Relaxed structures: I4/mcm CoSn2(110) on C2/c ZnSiO3(100)

2 cells of CoSn2(110) on 1 of ZnSiO3(100), with [001] along [001]; the film is strained by +2.4% and −2.4% in the plane and +0.4% along its normal. The learned potential PET-MAD placed the film on the substrate, for up to three pairs of terminations. DFT then relaxed up to 6 Å on each side of the interface, with the rest of the substrate held and the rest of the film rigid, and the same atoms of each slab alone.

The interface (12 Co, 48 O, 16 Si, 24 Sn and 16 Zn atoms), relaxed in r2SCAN+rVV10:
116
Lattice="5.2836 0 0 0 9.1084 0 0 0 44.8" pbc="T T F"
Zn 5.172 0.915 7.225
O 3.457 6.562 7.517
O 0.855 2.437 7.556
Zn 0.038 6.565 7.556
O 3.376 0.818 7.7
O 4.047 4.088 7.842
O 1.326 5.003 7.802
O 0.697 8.326 7.756
Si 0.297 3.71 8.284
Si 2.955 5.248 8.256
Si 3.31 0.793 9.281
Si 0.705 8.4 9.396
O 4.833 0.364 9.849
O 0.362 3.775 9.921
O 2.956 5.303 9.897
O 2.199 8.814 9.861
O 2.929 2.171 10.045
O 0.28 6.927 9.953
Zn 3.976 6.663 11.025
Zn 1.35 2.385 11.054
Zn 3.999 3.555 11.056
Zn 1.368 5.464 11.094
O 5.099 2.204 12.172
O 2.351 3.783 12.189
O 4.993 5.326 12.189
O 2.457 6.904 12.172
O 3.324 0.255 12.359
O 0.682 8.853 12.359
Si 4.79 0.774 12.852
Si 2.149 8.335 12.852
Si 2.346 3.781 13.82
Si 4.987 5.328 13.82
O 3.812 4.299 14.313
O 1.171 4.809 14.313
O 4.785 0.771 14.483
O 2.037 2.35 14.5
O 4.679 6.758 14.5
O 2.143 8.337 14.483
Zn 3.119 0.946 15.603
Zn 0.477 2.155 15.603
Zn 3.119 6.954 15.603
Zn 0.477 8.162 15.603
O 1.452 0.771 16.722
O 4.2 2.35 16.706
O 1.559 6.758 16.706
O 4.094 8.337 16.722
O 2.425 4.299 16.893
O 5.067 4.809 16.893
Si 3.892 3.781 17.385
Si 1.25 5.328 17.385
Si 1.447 0.774 18.354
Si 4.089 8.335 18.354
O 2.913 0.255 18.846
O 0.272 8.853 18.846
O 1.137 2.207 19.023
O 3.877 3.802 19.019
O 1.235 5.306 19.018
O 3.779 6.902 19.023
Zn 4.858 2.402 20.104
Zn 2.216 6.706 20.104
Zn 2.2 3.611 20.152
Zn 4.841 5.497 20.152
O 3.298 2.221 21.19
O 0.656 6.887 21.19
O 0.532 3.723 21.296
O 3.174 5.385 21.296
O 1.589 0.212 21.394
O 4.231 8.896 21.394
Si 3.029 0.795 21.883
Si 0.388 8.313 21.883
Si 0.477 3.749 22.929
Si 3.119 5.357 22.929
O 4.376 4.443 23.414
O 1.734 4.664 23.414
O 3.088 0.829 23.506
O 0.446 8.278 23.505
O 0.619 2.324 23.708
O 3.261 6.783 23.708
Zn 4.785 0.704 24.48
Zn 2.143 8.402 24.479
Sn 1.839 2.378 25.574
Sn 4.48 6.726 25.575
Co 0.685 0.107 26.561
Co 3.327 8.997 26.561
Co 3.195 4.496 26.672
Co 0.553 4.608 26.672
Sn 4.535 2.292 27.029
Sn 1.893 6.812 27.029
Sn 1.968 0.771 28.694
Sn 1.89 3.778 28.74
Sn 4.532 5.325 28.741
Sn 4.61 8.332 28.694
Sn 4.573 2.264 30.107
Sn 1.931 6.84 30.107
Co 0.604 4.552 30.915
Co 3.246 4.551 30.92
Co 0.604 9.106 30.92
Co 3.246 9.106 30.915
Sn 1.926 2.274 31.666
Sn 4.568 6.829 31.666
Sn 4.564 0.783 33.134
Sn 4.566 3.77 33.135
Sn 1.922 5.338 33.134
Sn 1.924 8.325 33.135
Sn 1.925 2.276 34.646
Sn 4.567 6.83 34.646
Co 0.603 0 35.285
Co 0.603 4.552 35.284
Co 3.245 4.554 35.285
Co 3.245 9.106 35.284
Sn 4.567 2.274 36.201
Sn 1.926 6.829 36.201
Sn 1.927 0.726 37.598
Sn 1.927 3.824 37.595
Sn 4.569 5.28 37.598
Sn 4.569 8.379 37.595

The strained slab of I4/mcm CoSn2(110) alone (12 Co and 24 Sn atoms), relaxed in r2SCAN+rVV10:
36
Lattice="5.2836 0 0 0 9.1084 0 0 0 25.6" pbc="T T F"
Sn 1.9 2.272 6.817
Sn 4.541 6.827 6.817
Co 0.579 4.549 7.808
Co 3.221 4.549 7.809
Co 0.579 9.103 7.809
Co 3.221 9.103 7.808
Sn 4.542 2.272 8.133
Sn 1.9 6.827 8.133
Sn 1.9 0.767 9.876
Sn 1.9 3.777 9.876
Sn 4.541 5.322 9.876
Sn 4.542 8.331 9.876
Sn 4.542 2.272 11.23
Sn 1.9 6.827 11.23
Co 0.579 4.549 12.071
Co 3.221 4.549 12.076
Co 0.579 9.103 12.076
Co 3.221 9.104 12.071
Sn 1.901 2.272 12.822
Sn 4.543 6.826 12.822
Sn 4.539 0.781 14.29
Sn 4.541 3.768 14.291
Sn 1.897 5.335 14.29
Sn 1.899 8.322 14.291
Sn 1.9 2.273 15.802
Sn 4.542 6.827 15.802
Co 0.578 4.55 16.44
Co 3.22 4.551 16.441
Co 0.578 9.106 16.441
Co 3.22 9.104 16.44
Sn 4.542 2.272 17.357
Sn 1.901 6.826 17.357
Sn 1.902 0.724 18.754
Sn 1.902 3.822 18.751
Sn 4.544 5.278 18.754
Sn 4.544 8.376 18.751

The interface (12 Co, 48 O, 16 Si, 24 Sn and 16 Zn atoms), relaxed in r2SCAN+rVV10:
116
Lattice="5.2836 0 0 0 9.1084 0 0 0 44.8" pbc="T T F"
Zn 5.172 0.915 6.661
O 0.855 2.437 6.992
Zn 0.038 6.565 6.993
O 3.457 6.562 6.953
O 3.376 0.818 7.137
O 1.326 5.003 7.239
O 0.697 8.326 7.192
O 4.047 4.088 7.279
Si 0.297 3.71 7.72
Si 2.955 5.248 7.692
Si 3.31 0.793 8.717
Si 0.705 8.4 8.832
O 4.833 0.364 9.285
O 2.956 5.303 9.333
O 2.199 8.814 9.297
O 0.362 3.775 9.357
O 0.28 6.927 9.389
O 2.929 2.171 9.482
Zn 1.35 2.385 10.49
Zn 3.999 3.555 10.493
Zn 1.368 5.464 10.531
Zn 3.976 6.663 10.462
O 5.099 2.204 11.608
O 2.351 3.783 11.625
O 4.993 5.326 11.625
O 2.457 6.904 11.608
O 3.324 0.255 11.796
O 0.682 8.853 11.796
Si 4.79 0.774 12.288
Si 2.149 8.335 12.288
Si 2.346 3.781 13.256
Si 4.987 5.328 13.256
O 3.812 4.299 13.749
O 1.171 4.809 13.749
O 4.785 0.771 13.92
O 2.037 2.35 13.936
O 4.679 6.758 13.936
O 2.143 8.337 13.92
Zn 3.119 0.946 15.039
Zn 0.477 2.155 15.039
Zn 3.119 6.954 15.039
Zn 0.477 8.162 15.039
O 4.2 2.35 16.142
O 1.559 6.758 16.142
O 1.452 0.771 16.159
O 4.094 8.337 16.159
O 2.425 4.299 16.329
O 5.067 4.809 16.329
Si 3.892 3.781 16.822
Si 1.25 5.328 16.822
Si 1.447 0.774 17.79
Si 4.089 8.335 17.79
O 2.913 0.255 18.283
O 0.272 8.853 18.283
O 1.135 2.206 18.45
O 3.88 3.779 18.45
O 1.246 5.355 18.454
O 3.781 6.916 18.492
Zn 4.855 2.385 19.544
Zn 2.223 3.592 19.538
Zn 4.886 5.53 19.596
Zn 2.221 6.725 19.604
O 0.568 3.767 20.622
O 3.314 2.189 20.662
O 3.227 5.357 20.702
O 0.682 6.911 20.752
O 1.545 0.238 20.853
O 4.168 8.828 20.953
Si 2.993 0.787 21.38
Si 0.381 8.35 21.422
Si 0.588 3.647 22.249
Si 3.241 5.197 22.315
O 0.386 2.156 22.802
O 2.032 4.194 22.75
O 4.667 4.58 22.792
O 2.923 0.743 23.015
O 0.374 8.432 23.071
O 3.048 6.515 23.237
Zn 3.839 8.194 23.829
Sn 1.189 0.982 24.227
Sn 3.015 5.46 25.327
Zn 3.331 2.693 25.4
Sn 3.206 8.457 26.322
Sn 0.379 3.951 26.448
Co 1.644 1.54 26.726
Co 4.322 1.632 27.381
Co 1.722 6.103 27.39
Co 4.388 6.129 27.418
Sn 0.483 8.414 27.744
Sn 3.039 3.831 28.066
Sn 0.433 2.295 29.441
Sn 3.071 0.788 29.471
Sn 0.422 5.362 29.517
Sn 3.053 6.932 29.475
Sn 3.066 3.849 30.937
Sn 0.424 8.403 30.937
Co 1.743 1.572 31.684
Co 4.385 1.571 31.69
Co 1.743 6.126 31.69
Co 4.385 6.126 31.684
Sn 0.423 3.849 32.435
Sn 3.065 8.403 32.435
Sn 0.423 0.766 33.886
Sn 3.062 2.381 33.871
Sn 3.064 5.321 33.886
Sn 0.421 6.935 33.871
Sn 0.424 3.889 35.715
Sn 3.066 8.443 35.715
Co 1.725 1.579 35.918
Co 4.404 1.582 35.918
Co 1.762 6.136 35.918
Co 4.367 6.133 35.918
Sn 3.065 3.012 37.482
Sn 0.423 7.566 37.482
Sn 0.423 1.289 38.176
Sn 3.065 5.843 38.176

The strained slab of I4/mcm CoSn2(110) alone (12 Co and 24 Sn atoms), relaxed in r2SCAN+rVV10:
36
Lattice="5.2836 0 0 0 9.1084 0 0 0 26.88" pbc="T T F"
Sn 3.072 6.292 6.574
Sn 0.431 5.245 7.426
Sn 0.43 2.374 7.611
Sn 3.072 8.542 8.218
Co 1.838 1.394 9.344
Co 4.307 1.393 9.345
Co 1.848 6.185 9.268
Co 4.296 6.185 9.267
Sn 3.072 3.762 9.46
Sn 0.43 8.339 9.738
Sn 0.431 2.337 11.306
Sn 0.43 5.267 11.251
Sn 3.072 6.859 11.421
Sn 3.073 0.725 11.484
Sn 3.073 3.801 12.821
Sn 0.432 8.355 12.821
Co 1.751 1.524 13.569
Co 4.393 1.524 13.575
Co 1.751 6.078 13.575
Co 4.393 6.078 13.569
Sn 0.431 3.801 14.32
Sn 3.073 8.355 14.32
Sn 0.43 0.719 15.771
Sn 3.07 2.333 15.756
Sn 3.072 5.273 15.771
Sn 0.428 6.887 15.756
Sn 0.432 3.841 17.6
Sn 3.073 8.395 17.6
Co 1.732 1.531 17.803
Co 4.411 1.534 17.803
Co 1.77 6.088 17.803
Co 4.374 6.085 17.803
Sn 3.072 2.964 19.367
Sn 0.43 7.518 19.367
Sn 0.43 1.241 20.061
Sn 3.072 5.795 20.061

The interface (12 Co, 48 O, 16 Si, 24 Sn and 16 Zn atoms), relaxed in r2SCAN+rVV10:
116
Lattice="5.2836 0 0 0 9.1084 0 0 0 44.8" pbc="T T F"
Zn 5.172 0.915 6.85
O 3.457 6.562 7.142
O 0.855 2.437 7.181
Zn 0.038 6.565 7.182
O 3.376 0.818 7.326
O 1.326 5.003 7.428
O 0.697 8.326 7.382
O 4.047 4.088 7.468
Si 0.297 3.71 7.909
Si 2.955 5.248 7.881
Si 3.31 0.793 8.906
Si 0.705 8.4 9.021
O 4.833 0.364 9.475
O 0.362 3.775 9.546
O 2.956 5.303 9.522
O 2.199 8.814 9.486
O 0.28 6.927 9.579
O 2.929 2.171 9.671
Zn 1.35 2.385 10.68
Zn 3.999 3.555 10.682
Zn 1.368 5.464 10.72
Zn 3.976 6.663 10.651
O 5.099 2.204 11.798
O 2.351 3.783 11.814
O 4.993 5.326 11.814
O 2.457 6.904 11.798
O 3.324 0.255 11.985
O 0.682 8.853 11.985
Si 4.79 0.774 12.477
Si 2.149 8.335 12.477
Si 2.346 3.781 13.446
Si 4.987 5.328 13.446
O 3.812 4.299 13.938
O 1.171 4.809 13.938
O 4.785 0.771 14.109
O 2.037 2.35 14.125
O 4.679 6.758 14.125
O 2.143 8.337 14.109
Zn 3.119 0.946 15.228
Zn 0.477 2.155 15.228
Zn 3.119 6.954 15.228
Zn 0.477 8.162 15.228
O 1.452 0.771 16.348
O 4.2 2.35 16.331
O 1.559 6.758 16.331
O 4.094 8.337 16.348
O 2.425 4.299 16.518
O 5.067 4.809 16.518
Si 3.892 3.781 17.011
Si 1.25 5.328 17.011
Si 1.447 0.774 17.979
Si 4.089 8.335 17.979
O 2.913 0.255 18.472
O 0.272 8.853 18.472
O 3.895 3.76 18.639
O 1.245 5.321 18.638
O 1.142 2.194 18.685
O 3.776 6.906 18.657
Zn 4.866 5.505 19.736
Zn 4.878 2.423 19.796
Zn 2.228 3.603 19.76
Zn 2.226 6.698 19.759
O 3.194 5.246 20.816
O 0.65 6.909 20.815
O 3.311 2.202 20.894
O 0.575 3.817 20.901
O 1.53 0.242 21.091
O 4.178 8.848 21.071
Si 2.996 0.767 21.549
Si 0.365 8.307 21.553
Si 3.201 5.38 22.442
Si 0.569 3.858 22.534
O 2.79 6.836 22.911
O 2.105 4.268 23.024
O 4.695 4.952 22.986
O 3.006 0.79 23.195
O 0.264 8.264 23.186
O 0.192 2.481 23.258
Zn 3.682 2.431 23.93
Zn 3.711 8.153 23.874
Sn 1.152 8.323 25.108
Sn 1.247 2.127 26.108
Sn 3.853 3.783 26.177
Sn 3.928 6.804 26.233
Sn 3.905 0.605 27.396
Sn 1.291 5.355 27.533
Co 5.208 2.929 28.314
Co 2.558 2.986 28.367
Co 5.23 7.429 28.487
Co 2.65 7.45 28.473
Sn 1.268 0.576 28.95
Sn 3.925 5.181 29.102
Sn 3.905 2.125 30.532
Sn 1.258 3.668 30.544
Sn 1.284 6.675 30.593
Sn 3.926 8.265 30.589
Sn 1.276 0.63 32.034
Sn 3.918 5.185 32.034
Co 2.595 2.907 32.782
Co 5.237 2.907 32.788
Co 2.595 7.461 32.788
Co 5.237 7.462 32.782
Sn 3.917 0.631 33.601
Sn 1.276 5.185 33.601
Sn 1.274 2.13 34.966
Sn 3.914 3.688 34.968
Sn 3.916 6.684 34.966
Sn 1.272 8.242 34.968
Sn 3.917 0.633 36.684
Sn 1.275 5.187 36.684
Co 2.591 2.906 37.026
Co 5.238 2.909 37.027
Co 2.596 7.464 37.027
Co 5.233 7.46 37.026
Sn 1.271 0.629 38.012
Sn 3.913 5.183 38.012

The strained slab of I4/mcm CoSn2(110) alone (12 Co and 24 Sn atoms), relaxed in r2SCAN+rVV10:
36
Lattice="5.2836 0 0 0 9.1084 0 0 0 25.6" pbc="T T F"
Sn 1.276 2.155 6.835
Sn 3.918 3.636 6.834
Sn 3.918 6.709 6.835
Sn 1.276 8.191 6.834
Sn 3.918 0.618 8.227
Sn 1.276 5.173 8.227
Co 2.598 2.896 9.138
Co 5.239 2.897 9.139
Co 2.597 7.451 9.139
Co 5.239 7.45 9.138
Sn 1.276 0.619 9.745
Sn 3.918 5.173 9.745
Sn 3.918 2.112 11.303
Sn 1.276 3.68 11.303
Sn 1.276 6.666 11.303
Sn 3.918 8.234 11.303
Sn 1.278 0.618 12.771
Sn 3.919 5.172 12.771
Co 2.597 2.895 13.519
Co 5.239 2.895 13.524
Co 2.597 7.449 13.524
Co 5.238 7.449 13.519
Sn 3.919 0.619 14.337
Sn 1.277 5.173 14.337
Sn 1.275 2.118 15.703
Sn 3.916 3.676 15.704
Sn 3.917 6.672 15.703
Sn 1.274 8.23 15.704
Sn 3.918 0.62 17.421
Sn 1.276 5.175 17.421
Co 2.592 2.894 17.762
Co 5.239 2.897 17.764
Co 5.234 7.448 17.762
Co 2.597 7.451 17.764
Sn 1.272 0.616 18.749
Sn 3.914 5.17 18.749
